Relaxed structures from a DFT study of these cases:
- an In vacancy with added H near the interface of amorphous HfO2 on amorphous In2O3
- an In vacancy near the interface of amorphous HfO2 on amorphous In2O3

They can include metastable forms and reference structures, such as a clean host or a free molecule. Learned potentials proposed many of the starting structures, and made any amorphous part.

A periodic cell (HHf40In51O158), relaxed in r2SCAN:
250
Lattice="11 0 0 0 11 0 0 0 26.2338" pbc="T T T"
O 10.886 9.496 0.032
O 5.841 9.5 0.24
Hf 5.45 5.584 0.282
O 9.516 7.183 0.31
Hf 7.702 8.164 0.264
O 10.955 4.564 0.398
O 1.057 0.86 0.548
O 3.772 6.551 0.56
In 9.825 0.234 0.664
O 7.734 0.824 0.724
In 1.717 5.728 0.778
O 2.692 3.711 0.992
O 2.797 9.738 1.129
In 5.725 0.384 1.378
In 0.732 2.905 1.383
In 4.317 8.36 1.504
O 3.777 1.321 1.591
O 6.393 7.28 1.656
O 8.648 9.34 1.718
O 9.868 1.998 1.9
In 7.925 2.961 2.044
In 10.691 8.381 1.964
O 5.55 4.685 2.051
O 1.505 7.373 2.16
In 2.114 0.204 2.47
O 6.105 2.076 2.597
In 4.183 3.151 2.671
O 0.994 4.851 2.86
O 8.267 4.885 2.851
O 0.173 10.253 3.067
O 5.591 10.208 3.193
O 1.334 2.012 3.262
In 6.501 5.981 3.428
In 7.447 9.24 3.385
O 4.238 7.593 3.478
In 10.118 5.373 3.632
O 10.048 7.499 3.807
In 10.243 1.506 3.942
In 2.357 6.544 3.86
O 8.22 2.17 4.11
O 3.49 4.606 4.142
In 6.303 1.048 4.547
O 7.173 7.605 4.529
O 2.636 10.629 4.502
O 4.302 2.106 4.602
In 1.592 3.668 4.618
O 10.448 3.496 4.77
In 4.22 9.161 4.923
O 7.9 10.572 4.892
In 0.753 9.662 5.055
O 2.209 8.137 5.343
O 6.408 5.032 5.375
O 1.302 5.63 5.587
O 10.657 0.526 5.703
In 8.291 3.61 5.666
O 9.22 5.513 5.694
In 8.963 7.541 5.692
In 4.776 3.751 5.827
In 3.159 0.955 6.12
O 5.059 10.864 6.094
O 6.644 2.423 6.239
O 1.79 2.587 6.381
O 10.32 8.966 6.487
O 4.623 8.044 6.673
In 8.927 10.585 6.681
In 10.82 4.935 7.005
In 2.634 6.794 7.021
In 6.007 6.388 7.061
O 4.166 5.243 7.19
O 7.569 7.872 7.258
In 0.303 1.664 7.54
O 4.186 2.352 7.51
O 9.628 3.184 7.483
O 1.816 10.948 7.605
In 5.957 1.226 7.796
O 7.326 10.583 8.058
O 1.626 5.019 8.185
O 10.268 6.546 8.2
In 5.673 9.184 8.231
O 10.042 0.224 8.404
O 7.375 5.203 8.538
O 1.714 7.786 8.573
In 0.363 9.352 8.556
In 3.092 3.688 8.662
In 8.483 7.142 8.999
O 4.675 10.908 9.038
O 5.566 7.283 9.056
O 1.51 2.236 9.364
In 8.542 3.578 9.435
O 6.918 2.067 9.456
In 2.667 0.398 9.574
In 0.782 6.096 9.732
O 9.561 8.949 9.65
In 8.551 0.001 9.978
O 10.336 4.5 10.092
O 4.336 4.274 10.183
In 6.031 5.521 10.159
H 3.736 7.288 10.337
O 1.395 10.002 10.416
O 9.331 1.945 10.76
In 5.61 1.113 10.854
O 2.993 6.991 10.893
O 7.981 7.164 11.006
O 6.729 10.321 10.951
In 0.288 2.901 11.076
O 3.598 1.266 11.272
O 7.561 4.424 11.369
O 0.326 7.161 11.47
O 1.614 4.64 11.575
In 9.569 8.307 11.724
In 1.925 8.57 11.79
In 3.63 5.18 11.998
O 5.465 6.24 12.023
O 9.106 10.321 12.033
In 8.243 2.824 12.504
O 6.637 1.496 12.613
O 0.901 1.58 12.766
In 7.418 6.132 12.771
In 0.071 5.547 12.876
O 10.19 3.713 12.974
In 2.97 2.13 13.071
In 7.212 10.532 13.06
O 4.439 3.552 13.218
O 0.476 9.131 13.336
O 9.345 6.94 13.431
O 3.298 8.802 13.389
In 10.421 10.929 13.477
O 6.286 8.705 13.853
O 9.228 1.587 14.038
O 3.66 5.963 14.069
O 1.619 3.837 14.259
O 7.272 3.652 14.39
O 3.633 0.783 14.515
Hf 0.129 2.603 14.616
O 6.246 6.184 14.621
Hf 4.488 7.763 14.603
O 9.047 9.494 14.65
In 2.231 10.191 14.65
O 0.651 6.326 14.752
Hf 5.345 4.187 14.883
O 6.959 0.32 15.113
O 0.584 0.501 15.196
Hf 10.413 7.979 15.158
O 6.515 8.598 15.323
Hf 2.306 5.384 15.512
Hf 7.955 2.144 15.647
O 9.719 3.532 15.756
O 1.2 8.76 15.787
O 3.575 3.786 15.979
O 3.897 9.58 16.03
Hf 4.908 0.517 16.155
O 5.872 2.499 16.244
O 9.076 6.361 16.182
O 3.426 7.058 16.288
Hf 8.116 10.004 16.45
Hf 7.125 6.713 16.452
O 9.215 0.723 16.627
O 0.946 2.45 16.63
O 5.712 5.225 16.778
O 9.843 8.864 16.975
Hf 9.372 4.652 17.34
Hf 0.17 0.78 17.412
O 1.775 5 17.426
Hf 2.422 8.493 17.358
O 8.041 3.125 17.545
O 7.213 8.367 17.502
O 6.295 10.79 17.456
O 3.591 1.018 17.561
Hf 2.611 3.061 17.683
O 1.352 10.243 18.039
Hf 6.265 3.88 18.08
O 0.853 7.403 18.144
O 7.649 5.571 18.271
O 4.451 3.248 18.606
O 10.633 4.422 18.809
O 8.547 10.148 18.806
O 10.101 1.513 19.038
O 1.53 1.615 18.977
Hf 10.253 8.583 18.984
Hf 6.56 9.664 19.092
O 3.272 8.994 19.195
Hf 2.939 0.093 19.42
Hf 1.29 5.768 19.375
O 3.224 6.211 19.637
O 5.858 7.858 19.554
O 2.171 3.836 19.655
O 9.049 7.264 19.817
O 4.991 10.755 19.889
Hf 0.253 2.891 20.145
O 6.137 4.45 20.109
Hf 7.159 6.394 20.254
Hf 8.967 0.515 20.415
O 10.552 9.963 20.405
O 7.234 1.769 20.575
Hf 4.122 3.612 20.562
O 0.483 7.49 20.613
Hf 4.057 7.619 20.616
O 3.654 1.655 20.843
O 7.21 10.212 21.038
O 0.332 4.92 21.175
O 2.002 10.667 21.244
O 9.606 2.445 21.331
O 8.478 5.115 21.274
Hf 5.666 0.74 21.553
O 5.496 6.578 21.607
Hf 7.496 3.45 21.826
Hf 9.915 6.53 21.864
Hf 0.894 9.086 21.859
O 1.112 2.443 21.995
O 3.23 4.686 21.986
O 7.841 7.55 21.988
O 2.783 7.988 22.134
O 5.415 2.809 22.15
O 9.287 0.119 22.389
O 10.021 8.513 22.691
O 4.287 10.878 22.729
Hf 2.527 1.049 22.824
Hf 8.045 9.538 22.896
Hf 1.338 4.434 23.019
O 6.516 4.735 23.218
O 0.611 6.434 23.217
Hf 10.257 1.744 23.282
Hf 6.593 6.747 23.448
O 6.797 0.271 23.507
O 8.241 2.719 23.496
Hf 4.474 4.388 23.628
O 6.167 8.781 23.626
O 0.839 0.515 23.763
O 3.027 2.803 23.817
O 9.149 6.263 23.899
O 1.171 8.972 23.917
O 10.768 3.628 23.987
O 4.663 6.388 24.143
Hf 2.649 7.269 24.136
O 2.542 5.205 24.457
Hf 5.051 10.271 24.553
Hf 10.459 7.851 24.751
O 8.559 8.992 24.82
O 3.159 0.432 24.86
O 9.407 1.087 25.023
O 3.533 8.91 24.959
Hf 7.467 1.73 25.111
In 9.393 4.702 25.302
O 4.972 3.894 25.533
O 6.942 6.528 25.491
O 5.499 1.133 25.557
O 1.235 7.258 25.65
Hf 1.794 10.125 25.589
In 3.553 2.258 25.883
O 7.881 3.518 26.153

A periodic cell (HHf40In51O158, net moment 2 μB), relaxed in r2SCAN:
250
Lattice="11 0 0 0 11 0 0 0 26.2338" pbc="T T T"
O 10.803 9.36 0.018
O 5.819 9.461 0.208
Hf 5.447 5.504 0.311
O 9.42 7.052 0.3
Hf 7.659 8.098 0.27
O 3.734 6.441 0.53
O 0.917 0.683 0.585
In 9.706 0.115 0.667
O 7.662 0.823 0.71
O 10.856 4.454 0.699
O 2.486 3.403 0.766
In 1.765 5.483 0.768
O 2.626 9.572 1.078
In 4.295 8.334 1.287
In 5.775 0.327 1.456
In 0.618 2.66 1.482
O 3.813 1.193 1.619
O 6.314 7.194 1.627
O 8.603 9.325 1.697
In 10.598 8.359 1.983
O 9.735 1.751 2.052
In 7.938 2.966 2.106
O 5.498 4.634 2.102
O 0.742 6.672 2.401
In 2.114 10.998 2.498
In 4.112 3.114 2.561
O 8.212 4.991 2.597
O 6.124 2.07 2.759
O 2.66 4.8 2.842
O 0.365 9.899 3.204
O 5.889 10.217 3.23
O 1.375 1.756 3.327
In 10.061 5.55 3.332
O 3.823 8.009 3.281
In 6.547 5.971 3.408
O 10.966 3.746 3.557
In 7.713 9.063 3.619
O 9.363 7.618 3.807
In 2.373 6.657 3.864
In 10.277 1.766 4.126
O 8.306 2.486 4.391
In 1.868 3.695 4.483
In 6.575 1.126 4.617
O 6.352 7.766 4.568
O 2.806 10.585 4.557
O 3.789 2.686 4.661
In 4.596 9.315 4.78
O 7.979 10.576 4.984
O 0.608 6.098 5.245
In 0.914 9.893 5.285
O 6.394 5.157 5.381
O 9.372 5.16 5.476
O 3.122 5.333 5.469
O 1.945 7.96 5.511
O 10.452 0.524 5.742
O 5.13 0.204 5.885
In 9.86 7.203 5.923
In 3.166 1.048 6.091
In 8.015 3.795 6.116
In 4.689 4.038 6.136
O 6.378 2.576 6.341
O 1.1 2.876 6.267
In 6.219 6.987 6.586
O 4.503 8.316 6.725
O 10.631 8.995 6.697
In 8.847 10.181 6.801
In 0.038 4.605 6.889
O 8.146 7.995 6.884
In 2.902 6.757 7.089
O 1.657 10.959 7.265
O 3.877 2.518 7.516
In 0.09 1.48 7.59
O 4.69 5.587 7.627
O 9.593 3.137 7.675
In 5.73 1.277 7.852
O 10.228 6.261 7.904
O 6.964 10.443 7.887
O 1.75 5.055 8.211
O 7.582 5.178 8.409
In 0.596 9.434 8.589
O 4.269 10.987 8.617
O 9.828 10.999 8.572
O 6.269 7.473 8.721
O 2 7.815 8.679
In 5.03 9.095 8.759
In 8.475 7.196 8.864
In 2.819 3.514 9.075
O 7.128 9.996 9.307
O 1.349 1.985 9.386
O 6.944 2.045 9.383
In 5.774 5.555 9.485
In 0.664 6.349 9.534
In 8.645 3.811 9.556
O 10.34 8.113 9.777
In 2.807 0.4 9.98
O 4.555 3.984 10.082
In 8.33 0.529 10.152
O 10.495 4.848 10.526
O 1.331 10.089 10.496
O 4.025 9.067 10.701
O 9.426 2.207 10.768
O 8.034 7.286 10.921
In 5.671 2.545 11.157
In 0.356 2.87 11.158
O 7.274 4.17 11.273
O 5.143 6.382 11.331
O 3.915 1.347 11.408
O 2.236 3.759 11.375
H 4.697 8.953 11.403
O 1.656 6.559 11.59
In 9.642 8.366 11.707
In 2.143 8.612 11.738
O 8.905 10.314 11.868
In 3.559 5.263 11.98
O 7.028 1.193 12.076
In 6.859 6.751 12.477
In 8.351 2.945 12.61
In 0.016 5.623 12.739
O 0.879 1.474 12.785
In 2.966 2.298 13.033
O 4.691 3.586 13.01
O 10.307 3.729 13.009
O 5.969 8.685 13.057
O 0.286 9.024 13.076
In 7.147 10.393 13.206
O 9.498 6.992 13.29
In 10.357 10.903 13.374
O 3.227 8.924 13.489
O 9.252 1.584 14.024
O 3.864 5.98 14.029
O 1.706 3.805 14.172
O 7.216 3.478 14.335
O 6.41 6.167 14.439
O 8.882 9.466 14.535
O 3.634 0.976 14.569
Hf 0.174 2.576 14.61
O 0.678 6.289 14.689
Hf 4.62 8.011 14.674
In 2.266 10.351 14.706
Hf 5.398 4.292 14.807
Hf 10.447 7.962 15.037
O 6.878 0.351 15.088
O 0.498 0.446 15.159
Hf 2.382 5.442 15.446
O 1.222 8.749 15.621
Hf 7.972 2.132 15.705
O 9.721 3.517 15.729
O 6.344 8.472 15.717
O 3.638 3.838 15.895
O 3.902 9.671 15.996
O 9.148 6.433 16.137
Hf 4.915 0.58 16.181
O 3.398 7.118 16.23
O 5.92 2.517 16.334
Hf 7.168 6.802 16.438
Hf 8.079 9.957 16.437
O 9.158 0.706 16.598
O 0.968 2.397 16.573
O 5.787 5.286 16.665
O 9.965 9.095 16.827
Hf 9.392 4.689 17.295
O 1.778 5.016 17.338
Hf 2.301 8.461 17.32
Hf 0.138 0.741 17.385
O 6.276 10.668 17.439
O 3.653 1.09 17.614
Hf 2.601 3.091 17.648
O 8.075 3.159 17.552
O 7.75 8.28 17.753
O 1.478 10.316 17.853
Hf 6.269 3.925 18.019
O 0.713 7.423 18.109
O 7.663 5.574 18.248
O 4.419 3.389 18.55
O 10.634 4.401 18.763
Hf 9.965 8.544 18.838
O 8.527 10.261 18.79
O 1.513 1.612 18.93
O 10.098 1.487 19.03
O 3.193 8.965 19.139
Hf 6.582 9.607 19.101
Hf 2.929 0.068 19.371
Hf 1.232 5.772 19.368
O 5.829 7.787 19.412
O 2.141 3.832 19.617
O 3.159 6.222 19.598
O 9.055 7.15 19.902
O 4.97 10.644 19.898
Hf 0.242 2.863 20.129
O 6.145 4.404 20.087
Hf 7.137 6.344 20.244
O 10.517 9.825 20.277
Hf 8.964 0.5 20.421
Hf 4.108 3.577 20.534
O 7.222 1.704 20.574
O 0.499 7.359 20.641
Hf 4.019 7.626 20.556
O 3.651 1.615 20.772
O 7.212 10.143 21.03
O 0.292 4.834 21.17
O 1.939 10.627 21.194
O 9.592 2.401 21.337
O 8.447 5.051 21.275
Hf 5.648 0.679 21.544
O 5.465 6.587 21.536
Hf 7.466 3.399 21.818
Hf 0.852 8.992 21.79
Hf 9.901 6.445 21.866
O 1.083 2.384 21.985
O 3.211 4.627 21.967
O 7.81 7.483 22.016
O 5.396 2.751 22.123
O 2.77 7.965 22.108
O 9.314 0.039 22.376
O 10.008 8.431 22.675
O 4.245 10.834 22.704
Hf 2.472 0.968 22.79
Hf 8.034 9.475 22.893
Hf 1.316 4.351 23.02
O 6.459 4.697 23.182
O 0.643 6.353 23.207
Hf 10.214 1.703 23.305
Hf 6.49 6.715 23.418
O 6.766 0.225 23.477
O 8.217 2.672 23.491
Hf 4.438 4.306 23.622
O 6.12 8.749 23.588
O 0.798 0.467 23.784
O 3.041 2.7 23.756
O 9.204 6.162 23.931
O 1.13 8.874 23.912
O 10.782 3.561 24.079
O 4.575 6.335 24.051
Hf 2.592 7.182 24.124
O 2.518 5.097 24.466
Hf 5.006 10.212 24.527
O 3.106 0.32 24.836
Hf 10.432 7.747 24.757
O 8.512 8.9 24.812
O 9.336 1.009 25.023
O 3.504 8.811 24.977
Hf 7.414 1.712 25.107
In 9.427 4.696 25.443
O 5.462 1.06 25.54
O 4.95 3.831 25.544
O 6.851 6.503 25.454
Hf 1.687 10.065 25.553
O 1.19 7.093 25.702
In 3.555 2.11 25.823
O 7.871 3.479 26.182

A periodic cell (HHf40In51O158, net moment 2 μB), relaxed in r2SCAN:
250
Lattice="11 0 0 0 11 0 0 0 26.2338" pbc="T T T"
O 10.786 9.35 0.034
O 5.807 9.48 0.231
Hf 5.426 5.528 0.271
O 9.389 7.022 0.275
Hf 7.639 8.104 0.283
O 0.902 0.676 0.517
O 3.701 6.455 0.487
In 9.668 0.104 0.679
O 7.652 0.866 0.749
O 2.53 3.46 0.705
O 10.85 4.482 0.792
In 1.753 5.534 0.862
O 2.595 9.62 1.09
In 0.644 2.63 1.222
In 4.247 8.349 1.247
In 5.769 0.332 1.492
O 3.809 1.227 1.593
O 6.297 7.183 1.586
O 8.568 9.345 1.703
O 9.78 1.833 1.987
In 10.569 8.384 2.018
In 7.922 2.981 2.105
O 5.516 4.662 2.066
O 0.713 6.707 2.436
In 2.113 0.119 2.467
In 4.104 3.168 2.527
O 8.301 4.997 2.637
O 6.089 2.101 2.748
O 2.597 4.845 2.86
O 1.348 1.983 3.144
O 0.349 10.022 3.149
O 3.829 8.023 3.23
O 5.897 10.294 3.333
In 6.598 6 3.376
In 10.111 5.543 3.521
In 7.728 9.133 3.705
O 9.404 7.751 3.814
In 2.327 6.749 3.959
In 10.294 1.717 4.051
O 8.305 2.435 4.282
O 10.829 3.748 4.417
In 1.915 3.703 4.507
O 6.388 7.767 4.54
O 2.78 10.832 4.524
In 6.535 1.105 4.611
O 3.851 2.748 4.63
In 4.415 9.313 4.832
O 8.072 10.662 5.071
O 0.568 6.189 5.17
In 0.97 9.896 5.195
O 6.37 5.175 5.338
O 3.148 5.417 5.48
O 9.102 5.447 5.515
O 2.344 8.294 5.484
O 10.747 0.621 5.709
In 9.929 7.347 5.927
O 5.104 0.203 5.982
In 8.079 3.784 5.951
In 3.171 1.188 6.126
In 4.742 4.101 6.087
O 6.467 2.567 6.276
O 1.536 2.902 6.493
In 6.333 7 6.55
In 0.054 4.679 6.66
O 10.721 9.127 6.705
O 4.695 8.376 6.78
O 8.203 8.117 6.893
In 8.824 10.224 6.936
In 2.963 6.935 7.073
O 4.101 2.556 7.527
O 9.675 3.211 7.533
In 0.19 1.602 7.573
O 1.869 0.157 7.655
O 4.669 5.61 7.664
In 5.895 1.279 7.827
O 10.259 6.29 7.855
O 1.73 5.249 8.057
O 7.567 5.192 8.432
O 7.218 10.57 8.391
O 9.958 0.113 8.568
In 0.636 9.542 8.633
In 2.887 3.725 8.71
O 6.409 7.523 8.709
O 2.019 7.931 8.695
In 5.312 9.249 8.67
In 8.559 7.149 8.823
O 4.567 0.113 8.935
O 1.418 2.311 9.38
O 6.958 2.266 9.38
In 8.689 3.832 9.478
In 5.774 5.641 9.487
In 0.68 6.42 9.478
In 2.763 0.63 9.736
O 10.374 8.19 9.751
In 8.291 0.562 10.001
O 4.374 4.15 10.145
O 10.521 4.894 10.485
O 4.338 8.666 10.514
O 1.468 10.215 10.547
O 9.452 2.224 10.68
O 8.101 7.207 10.851
H 4.849 7.921 10.925
In 5.574 2.573 11.09
In 0.38 2.958 11.111
O 3.761 1.52 11.335
O 7.335 4.245 11.353
O 5.335 6.391 11.443
In 2.447 8.636 11.441
O 1.752 6.665 11.466
In 9.651 8.291 11.698
O 9.029 10.336 11.691
O 7.018 1.179 11.886
O 1.993 4.048 11.896
In 3.629 5.322 11.954
In 7.295 6.175 12.431
In 8.379 2.852 12.546
O 0.895 1.526 12.713
In 0.223 5.528 12.689
O 6.766 8.632 12.771
O 4.69 3.588 12.978
O 10.277 3.678 13.02
In 10.592 10.938 13.049
In 2.922 2.354 13.077
O 5.505 8.88 13.102
O 0.129 8.953 13.148
O 9.514 6.789 13.197
In 7.525 10.653 13.235
O 3.058 8.897 13.424
O 9.159 1.348 13.908
O 3.861 5.932 14.1
O 7.141 3.195 14.248
O 1.62 3.669 14.41
O 6.652 5.819 14.373
O 3.605 0.937 14.545
Hf 0.078 2.497 14.63
O 0.727 6.267 14.641
O 8.754 9.27 14.602
In 2.186 10.331 14.66
Hf 5.416 4.168 14.796
Hf 4.289 7.931 14.759
Hf 10.414 7.916 15.001
O 6.835 0.269 15.098
O 0.454 0.419 15.078
Hf 2.34 5.33 15.49
O 6.074 8.215 15.513
O 1.157 8.739 15.645
Hf 7.908 2.052 15.73
O 9.6 3.411 15.707
O 3.63 3.747 15.921
O 3.739 9.629 16.035
O 9.144 6.349 16.118
Hf 4.85 0.523 16.165
O 5.875 2.448 16.335
Hf 7.115 6.711 16.302
O 3.262 7.037 16.321
Hf 8.073 9.882 16.446
O 9.13 0.638 16.601
O 0.858 2.319 16.634
O 5.726 5.239 16.629
O 9.913 8.983 16.887
Hf 9.334 4.639 17.287
Hf 2.23 8.46 17.348
Hf 0.056 0.685 17.43
O 1.721 4.916 17.359
O 6.225 10.619 17.407
O 3.569 1.01 17.597
O 8.002 3.105 17.559
O 7.487 8.249 17.591
Hf 2.553 2.997 17.653
Hf 6.211 3.899 18.013
O 1.323 10.226 17.991
O 0.711 7.338 18.107
O 7.62 5.536 18.209
O 4.38 3.304 18.554
O 10.573 4.364 18.768
O 8.516 10.145 18.807
Hf 10.088 8.525 18.921
O 10.035 1.456 19.038
O 1.468 1.552 18.974
Hf 6.546 9.564 19.073
O 3.166 8.929 19.167
Hf 2.891 0.028 19.412
Hf 1.209 5.709 19.36
O 5.789 7.77 19.461
O 2.102 3.777 19.619
O 3.133 6.162 19.611
O 8.998 7.177 19.845
O 4.95 10.64 19.88
Hf 0.199 2.833 20.135
O 6.104 4.392 20.064
Hf 7.11 6.326 20.214
Hf 8.923 0.452 20.439
O 10.503 9.853 20.361
Hf 4.075 3.546 20.53
O 7.199 1.686 20.573
O 0.434 7.386 20.599
Hf 3.987 7.57 20.574
O 3.61 1.584 20.794
O 7.182 10.128 21.026
O 0.265 4.832 21.161
O 1.932 10.592 21.232
O 9.562 2.383 21.344
O 8.425 5.046 21.252
Hf 5.627 0.658 21.535
O 5.444 6.54 21.548
Hf 7.45 3.384 21.808
Hf 0.845 8.972 21.831
Hf 9.861 6.449 21.867
O 1.044 2.38 22.006
O 3.178 4.604 21.951
O 7.797 7.476 21.998
O 5.377 2.742 22.102
O 2.744 7.923 22.129
O 9.266 0.047 22.406
O 9.986 8.431 22.691
O 4.229 10.815 22.708
Hf 2.459 0.962 22.801
Hf 8.001 9.473 22.903
Hf 1.283 4.356 23.019
O 6.456 4.68 23.172
O 0.612 6.358 23.188
Hf 10.193 1.71 23.316
Hf 6.498 6.695 23.408
O 6.739 0.209 23.478
O 8.194 2.655 23.484
Hf 4.427 4.307 23.596
O 6.106 8.729 23.601
O 3.047 2.689 23.75
O 0.777 0.453 23.786
O 9.178 6.163 23.916
O 1.122 8.858 23.932
O 10.77 3.566 24.129
O 4.584 6.323 24.076
Hf 2.587 7.165 24.159
O 2.516 5.092 24.426
Hf 5.007 10.215 24.528
O 3.103 0.319 24.838
Hf 10.408 7.754 24.761
O 8.498 8.912 24.821
O 9.32 1.023 25.045
O 3.498 8.803 25.007
Hf 7.408 1.746 25.127
O 6.858 6.502 25.439
O 5.475 1.054 25.544
O 4.985 3.826 25.507
In 9.416 4.776 25.516
Hf 1.676 10.066 25.552
O 1.157 7.058 25.703
In 3.603 2.124 25.798
O 7.877 3.506 26.185

A periodic cell (HHf40In51O158, charge -1, net moment 1 μB), relaxed in r2SCAN:
250
Lattice="11 0 0 0 11 0 0 0 26.2338" pbc="T T T"
O 10.794 9.373 0.015
O 5.804 9.472 0.216
Hf 5.443 5.51 0.319
O 9.408 7.064 0.293
Hf 7.646 8.101 0.27
O 0.916 0.715 0.549
O 3.733 6.458 0.496
In 9.7 0.12 0.653
O 7.652 0.793 0.69
O 10.882 4.47 0.653
O 2.516 3.439 0.803
In 1.763 5.533 0.83
O 2.626 9.613 1.05
In 4.277 8.348 1.273
In 5.776 0.335 1.483
In 0.605 2.687 1.464
O 3.828 1.222 1.617
O 6.315 7.186 1.62
O 8.575 9.317 1.715
O 9.727 1.737 2.042
In 10.565 8.367 1.984
In 7.953 2.987 2.149
O 5.488 4.645 2.11
O 0.73 6.717 2.414
In 2.118 0.048 2.463
In 4.075 3.151 2.577
O 8.215 5.008 2.651
O 6.128 2.092 2.77
O 2.668 4.911 2.865
O 0.384 9.916 3.169
O 1.399 1.814 3.273
O 3.823 8.062 3.251
O 5.871 10.264 3.296
In 10.072 5.566 3.425
In 6.524 5.98 3.429
O 10.925 3.726 3.498
In 7.68 9.071 3.651
O 9.384 7.655 3.839
In 2.328 6.78 3.961
In 10.317 1.743 4.112
O 8.331 2.445 4.398
In 1.817 3.856 4.474
O 2.773 10.774 4.547
In 6.561 1.089 4.611
O 6.347 7.76 4.574
O 3.75 2.825 4.68
In 4.419 9.317 4.888
O 8.034 10.593 4.992
O 0.627 5.959 5.142
In 0.965 9.878 5.228
O 6.384 5.179 5.409
O 9.316 5.18 5.531
O 3.191 5.472 5.523
O 2.31 8.25 5.511
O 10.576 0.516 5.735
O 5.064 0.262 5.902
In 9.951 7.197 5.921
In 3.115 1.221 6.061
In 7.999 3.785 6.08
O 1.151 2.86 6.224
In 4.678 4.119 6.201
O 6.355 2.599 6.308
In 6.293 7.029 6.614
O 10.694 9.014 6.658
In 8.817 10.15 6.841
In 0.066 4.605 6.859
O 8.233 7.991 6.892
O 4.699 8.424 6.858
In 3.021 6.935 7.105
O 1.787 0.098 7.519
In 0.086 1.498 7.589
O 3.89 2.565 7.579
O 9.606 3.122 7.64
O 4.754 5.677 7.697
In 5.807 1.239 7.791
O 10.285 6.262 7.887
O 7.203 10.612 8.131
O 1.764 5.052 8.19
O 7.61 5.167 8.427
O 1.912 7.806 8.622
In 0.581 9.431 8.591
O 9.912 10.954 8.582
O 4.473 0.035 8.801
O 6.461 7.51 8.773
In 8.579 7.109 8.886
In 5.416 9.25 8.922
In 2.818 3.574 9.134
O 1.264 2.115 9.364
O 6.908 2.128 9.388
In 8.589 3.726 9.532
In 0.703 6.322 9.53
In 5.839 5.627 9.552
In 2.71 0.491 9.671
O 10.359 8.094 9.798
In 8.201 0.419 9.982
O 4.523 4.123 10.15
O 10.467 4.866 10.517
O 4.037 8.574 10.485
O 1.414 10.11 10.454
O 9.361 2.134 10.717
O 6.595 10.044 10.73
O 8.022 7.395 10.939
H 4.616 7.959 10.993
In 5.598 2.568 11.114
In 0.286 2.866 11.146
O 3.769 1.448 11.214
O 7.275 4.244 11.269
O 2.163 3.829 11.383
O 5.226 6.405 11.437
O 1.675 6.579 11.572
In 2.243 8.632 11.642
In 9.664 8.415 11.724
O 8.935 10.379 11.842
In 3.581 5.269 11.99
O 6.917 1.328 12.145
In 8.317 2.933 12.57
In 7.004 6.707 12.563
In 0.038 5.608 12.7
O 0.842 1.48 12.764
In 2.917 2.275 12.958
O 4.65 3.563 13.007
O 10.277 3.725 12.981
In 6.989 10.394 12.961
O 0.299 9.032 13.06
O 6.034 8.571 13.228
O 9.485 6.956 13.255
O 3.24 8.912 13.442
In 10.31 10.892 13.381
O 9.237 1.59 14.003
O 3.885 5.958 14.044
O 1.687 3.792 14.16
O 7.204 3.466 14.316
O 3.611 0.944 14.489
O 6.47 6.096 14.489
O 8.902 9.381 14.522
Hf 0.157 2.565 14.589
O 0.681 6.276 14.645
In 2.237 10.314 14.642
Hf 4.623 7.995 14.661
Hf 5.387 4.255 14.806
O 6.859 0.286 15.002
Hf 10.435 7.943 15.03
O 0.486 0.429 15.134
Hf 2.367 5.425 15.438
O 1.21 8.731 15.603
Hf 7.939 2.09 15.653
O 9.708 3.501 15.706
O 6.28 8.407 15.831
O 3.611 3.812 15.893
O 3.877 9.655 15.953
Hf 4.894 0.546 16.119
O 9.155 6.418 16.148
O 3.362 7.09 16.24
O 5.891 2.485 16.286
Hf 8.062 9.922 16.366
Hf 7.151 6.756 16.461
O 9.13 0.676 16.557
O 0.942 2.366 16.562
O 5.751 5.246 16.684
O 9.981 9.132 16.817
Hf 9.382 4.654 17.275
O 1.74 4.989 17.32
Hf 2.277 8.442 17.304
Hf 0.109 0.703 17.355
O 6.266 10.661 17.393
O 8.049 3.126 17.511
O 3.634 1.059 17.564
Hf 2.583 3.065 17.623
O 7.809 8.267 17.755
O 1.466 10.303 17.843
Hf 6.254 3.884 18.014
O 0.686 7.411 18.099
O 7.653 5.538 18.247
O 4.407 3.333 18.541
O 10.613 4.377 18.757
Hf 9.915 8.539 18.802
O 8.503 10.273 18.782
O 1.504 1.594 18.917
O 10.086 1.469 19.009
O 3.19 8.957 19.118
Hf 6.572 9.609 19.063
Hf 2.917 0.059 19.342
Hf 1.21 5.759 19.354
O 5.829 7.78 19.38
O 2.129 3.821 19.599
O 3.138 6.217 19.577
O 9.049 7.126 19.899
O 4.964 10.649 19.869
Hf 0.235 2.845 20.11
O 6.122 4.392 20.076
Hf 7.128 6.334 20.231
O 10.489 9.804 20.259
Hf 8.954 0.489 20.408
Hf 4.093 3.559 20.52
Hf 4.006 7.619 20.532
O 7.21 1.699 20.565
O 0.498 7.338 20.642
O 3.636 1.6 20.768
O 7.191 10.134 21.017
O 0.28 4.822 21.158
O 1.926 10.618 21.177
O 9.586 2.387 21.324
O 8.43 5.041 21.272
Hf 5.638 0.667 21.528
O 5.457 6.591 21.513
Hf 7.448 3.392 21.814
Hf 0.838 8.983 21.769
O 3.2 4.618 21.947
Hf 9.891 6.437 21.856
O 1.077 2.377 21.971
O 7.798 7.478 22.009
O 5.382 2.74 22.114
O 2.763 7.96 22.089
O 9.302 0.031 22.368
O 9.996 8.422 22.665
O 4.237 10.826 22.694
Hf 2.468 0.966 22.774
Hf 8.021 9.47 22.884
Hf 1.309 4.348 23.006
O 6.441 4.699 23.168
O 0.631 6.346 23.201
Hf 10.205 1.697 23.291
Hf 6.472 6.718 23.406
O 6.755 0.224 23.471
O 8.206 2.675 23.487
Hf 4.42 4.311 23.612
O 6.112 8.751 23.591
O 0.793 0.463 23.77
O 3.026 2.702 23.751
O 9.197 6.159 23.928
O 1.117 8.873 23.897
O 4.557 6.345 24.016
O 10.773 3.553 24.06
Hf 2.58 7.184 24.116
O 2.517 5.099 24.441
Hf 5 10.225 24.527
O 3.104 0.336 24.827
Hf 10.422 7.747 24.752
O 8.505 8.903 24.805
O 9.329 1.015 25.012
O 3.493 8.823 24.958
Hf 7.404 1.719 25.113
In 9.429 4.686 25.427
O 6.834 6.509 25.443
O 5.456 1.071 25.538
O 4.952 3.842 25.532
Hf 1.675 10.08 25.531
O 1.183 7.099 25.698
In 3.548 2.128 25.828
O 7.883 3.474 26.203
